Relaxed crystal structures

Li2TeBr6 (P-31m), relaxed in r2SCAN+rVV10:
{"group": "P-31m", "cell": {"a": 6.722, "c": 6.286}, "sites": [["Li", "2c", "1/3", "2/3", 0], ["Te", "1a", 0, 0, 0], ["Br", "6k", 0.3336, 0, 0.2458]]}

Li7SbTe2 (I4/mmm), relaxed in r2SCAN+rVV10:
{"group": "I4/mmm", "cell": {"a": 4.559, "c": 19.809}, "sites": [["Sb", "2a", 0, 0, 0], ["Te", "4e", 0, 0, 0.3317], ["Li", "2b", 0, 0, 0.5], ["Li", "4d", 0, 0.5, 0.25], ["Li", "8g", 0, 0.5, 0.0878]]}

Li7SbTe2 (Cmcm), relaxed in r2SCAN+rVV10:
{"group": "Cmcm", "cell": {"a": 6.566, "b": 19.35, "c": 6.488}, "sites": [["Sb", "4c", 0, 0.078, 0.25], ["Te", "4c", 0, 0.4112, 0.25], ["Te", "4c", 0, 0.7573, 0.25], ["Li", "4c", 0, 0.9228, 0.25], ["Li", "8e", 0.2695, 0, 0], ["Li", "16h", 0.2526, 0.1677, 0.0215]]}

Li7AsTe2 (Cmcm), relaxed in r2SCAN+rVV10:
{"group": "Cmcm", "cell": {"a": 6.396, "b": 18.696, "c": 6.394}, "sites": [["As", "4c", 0, 0.0752, 0.25], ["Te", "4c", 0, 0.4114, 0.25], ["Te", "4c", 0, 0.758, 0.25], ["Li", "4c", 0, 0.9239, 0.25], ["Li", "8e", 0.2565, 0, 0], ["Li", "16h", 0.2425, 0.164, 0.0329]]}

Li6AsTeI (Cmcm), relaxed in r2SCAN+rVV10:
{"group": "Cmcm", "cell": {"a": 6.513, "b": 18.817, "c": 6.377}, "sites": [["As", "4c", 0, 0.0813, 0.25], ["I", "4c", 0, 0.4177, 0.25], ["Te", "4c", 0, 0.7494, 0.25], ["Li", "8e", 0.2019, 0, 0], ["Li", "16h", 0.2218, 0.1646, 0.0272]]}

Li7AsTe2 (P63/mmc), relaxed in r2SCAN+rVV10:
{"group": "P6_3/mmc", "cell": {"a": 4.465, "c": 23.067}, "sites": [["As", "2b", 0, 0, 0.25], ["Te", "4f", "1/3", "2/3", 0.0814], ["Li", "2d", "1/3", "2/3", 0.75], ["Li", "4e", 0, 0, 0.131], ["Li", "4f", "1/3", "2/3", 0.197], ["Li", "4f", "1/3", "2/3", 0.9595]]}

Li5AsTe (R-3m), relaxed in r2SCAN+rVV10:
{"group": "R-3m", "cell": {"a": 4.431, "c": 46.226}, "sites": [["As", "6c", 0, 0, 0.1242], ["Te", "6c", 0, 0, 0.2925], ["Li", "6c", 0, 0, 0.4578], ["Li", "6c", 0, 0, 0.0652], ["Li", "6c", 0, 0, 0.18], ["Li", "6c", 0, 0, 0.2344], ["Li", "6c", 0, 0, 0.3534]]}

Li5AsTe (P63/mmc), relaxed in r2SCAN+rVV10:
{"group": "P6_3/mmc", "cell": {"a": 4.413, "c": 15.534}, "sites": [["Te", "2a", 0, 0, 0], ["As", "2c", "1/3", "2/3", 0.25], ["Li", "2d", "1/3", "2/3", 0.75], ["Li", "4e", 0, 0, 0.1715], ["Li", "4f", "1/3", "2/3", 0.0726]]}
